Relaxed surfaces of AlZnRh2 (Fm-3m)

Miller indices refer to the conventional cell with roughly a = 6.0 Å. A slab's termination, or an adsorbate's site, needn't be the most stable one. Unless it was free, the lattice is the bulk crystal's, which may come from another functional.

A (110) slab (7 Al, 14 Rh and 7 Zn atoms), relaxed in r2SCAN:
28
Lattice="4.2119 0 0 0 5.9565 0 0 0 26.9756" pbc="T T F"
Zn 0 2.978 7.068
Al 0 0 7.222
Rh 2.106 1.494 7.24
Rh 2.106 4.463 7.24
Zn 2.106 0 9.287
Rh 0 1.501 9.284
Al 2.106 2.978 9.278
Rh 0 4.455 9.284
Al 0 0 11.37
Rh 2.106 1.49 11.385
Zn 0 2.978 11.39
Rh 2.106 4.467 11.385
Zn 2.106 0 13.488
Rh 0 1.485 13.488
Al 2.106 2.978 13.488
Rh 0 4.471 13.488
Al 0 0 15.605
Rh 2.106 1.49 15.59
Zn 0 2.978 15.585
Rh 2.106 4.467 15.59
Zn 2.106 0 17.688
Rh 0 1.501 17.691
Al 2.106 2.978 17.697
Rh 0 4.455 17.691
Rh 2.106 1.494 19.735
Rh 2.106 4.463 19.735
Al 0 0 19.754
Zn 0 2.978 19.907

A (331) slab (16 Al, 32 Rh and 16 Zn atoms), relaxed in r2SCAN:
64
Lattice="8.4237 0 0 2.1059 9.1795 0 0 0 25.272" pbc="T T F"
Zn 4.213 2.868 7.244
Rh 2.166 1.42 7.614
Rh 6.262 1.425 7.615
Al 4.216 0.001 7.948
Al 8.422 0.031 7.94
Rh 4.206 7.734 8.279
Rh 8.435 7.733 8.29
Zn 2.12 6.253 8.414
Zn 6.308 6.264 8.43
Rh 4.213 4.811 8.888
Rh 8.424 4.87 8.926
Al 2.084 3.381 9.195
Al 6.34 3.382 9.207
Rh 8.423 1.965 9.532
Rh 4.212 1.945 9.631
Zn 2.097 0.49 9.935
Zn 6.328 0.493 9.938
Rh 2.108 8.19 10.266
Rh 6.318 8.198 10.269
Al 4.213 6.758 10.585
Al 8.423 6.758 10.593
Rh 2.112 5.318 10.911
Rh 6.313 5.318 10.919
Zn 4.215 3.876 11.279
Zn 8.422 3.861 11.259
Rh 2.108 2.43 11.611
Rh 6.316 2.428 11.625
Al 8.424 0.97 11.926
Al 4.212 0.955 11.968
Rh 4.21 8.691 12.301
Rh 8.426 8.696 12.305
Zn 2.105 7.247 12.635
Zn 6.319 7.247 12.637
Rh 4.214 5.803 12.971
Rh 8.422 5.798 12.967
Al 6.317 4.345 13.346
Al 2.106 4.359 13.304
Rh 8.425 2.887 13.647
Rh 4.21 2.884 13.661
Zn 2.103 1.439 13.993
Zn 6.32 1.454 14.013
Rh 2.111 9.176 14.353
Rh 6.312 9.176 14.362
Al 4.21 7.735 14.687
Al 8.424 7.736 14.679
Rh 2.106 6.296 15.003
Rh 6.316 6.304 15.006
Zn 4.221 4.824 15.337
Zn 8.414 4.822 15.335
Rh 2.106 3.37 15.642
Rh 6.318 3.349 15.74
Al 4.234 1.934 16.077
Al 8.402 1.933 16.065
Rh 6.318 0.445 16.346
Rh 2.104 0.504 16.384
Zn 2.116 8.23 16.842
Zn 6.304 8.241 16.858
Rh 4.218 6.759 16.994
Rh 8.413 6.761 16.982
Al 2.102 5.313 17.324
Al 6.319 5.284 17.332
Rh 4.152 3.894 17.658
Rh 8.48 3.889 17.657
Zn 2.104 2.446 18.028

A (111) slab (10 Al, 20 Rh and 10 Zn atoms), relaxed in r2SCAN:
40
Lattice="4.2119 0 0 0 7.2951 0 0 0 31.5348" pbc="T T F"
Zn 0 2.411 7.237
Rh 2.106 1.281 8.105
Rh 0 4.792 8.107
Al 2.106 3.672 8.912
Al 0 7.268 8.865
Rh 2.106 6.097 9.698
Rh 0 2.421 9.796
Zn 2.106 1.207 10.629
Zn 0 4.875 10.612
Rh 0 0.002 11.47
Rh 2.106 3.647 11.477
Al 0 2.432 12.34
Al 2.106 6.082 12.296
Rh 2.106 1.216 13.196
Rh 0 4.865 13.185
Zn 0 7.294 14.047
Zn 2.106 3.65 14.057
Rh 0 2.431 14.909
Rh 2.106 6.081 14.899
Al 2.106 1.216 15.767
Al 0 4.863 15.767
Rh 0 0.001 16.626
Rh 2.106 3.646 16.635
Zn 0 2.433 17.488
Zn 2.106 6.076 17.478
Rh 2.106 1.215 18.339
Rh 0 4.862 18.35
Al 0 0 19.195
Al 2.106 3.645 19.239
Rh 0 2.43 20.065
Rh 2.106 6.08 20.058
Zn 2.106 1.224 20.906
Zn 0 4.852 20.922
Rh 0 0.011 21.739
Rh 2.106 3.629 21.837
Al 2.106 6.055 22.622
Al 0 2.459 22.669
Rh 2.106 1.151 23.43
Rh 0 4.935 23.428
Zn 0 0.02 24.297

A (210) slab (16 Al, 32 Rh and 16 Zn atoms), relaxed in r2SCAN:
64
Lattice="5.9565 0 0 0 13.319 0 0 0 24.9952" pbc="T T F"
Zn 2.978 13.176 7.206
Al 0 13.077 7.387
Rh 1.476 4.67 8
Rh 4.48 4.67 8
Rh 1.512 11.26 7.952
Rh 4.444 11.26 7.952
Zn 0 2.669 8.369
Zn 2.978 9.22 8.414
Al 2.978 2.756 8.553
Al 0 9.297 8.562
Rh 1.504 0.735 9.087
Rh 4.453 0.735 9.087
Rh 1.477 7.326 9.166
Rh 4.479 7.326 9.166
Al 0 5.348 9.866
Zn 2.978 5.361 9.873
Zn 0 12.001 9.875
Al 2.978 11.996 9.871
Rh 1.474 3.324 10.512
Rh 4.483 3.324 10.512
Rh 1.499 9.973 10.515
Rh 4.457 9.973 10.515
Al 0 1.32 11.137
Zn 2.978 1.325 11.145
Zn 0 7.975 11.14
Al 2.978 7.967 11.119
Rh 1.491 12.66 11.845
Rh 4.465 12.66 11.845
Rh 1.484 5.996 11.863
Rh 4.472 5.996 11.863
Zn 0 3.995 12.505
Al 2.978 3.997 12.502
Al 0 10.654 12.493
Zn 2.978 10.656 12.49
Rh 1.487 1.991 13.15
Rh 4.469 1.991 13.15
Rh 1.494 8.655 13.133
Rh 4.462 8.655 13.133
Zn 0 0.007 13.85
Al 2.978 0.012 13.858
Al 0 6.684 13.876
Zn 2.978 6.676 13.855
Rh 1.479 4.677 14.481
Rh 4.478 4.677 14.481
Rh 1.505 11.327 14.483
Rh 4.452 11.327 14.483
Zn 2.978 2.65 15.12
Al 0 2.655 15.124
Zn 0 9.29 15.123
Al 2.978 9.303 15.129
Rh 1.501 7.325 15.829
Rh 4.456 7.325 15.829
Rh 1.475 0.597 15.908
Rh 4.482 0.597 15.908
Al 2.978 5.354 16.433
Al 0 11.895 16.443
Zn 0 5.431 16.581
Zn 2.978 11.982 16.626
Rh 1.466 3.391 17.043
Rh 4.49 3.391 17.043
Rh 1.502 9.981 16.995
Rh 4.455 9.981 16.995
Al 2.978 1.574 17.609
Zn 0 1.475 17.789
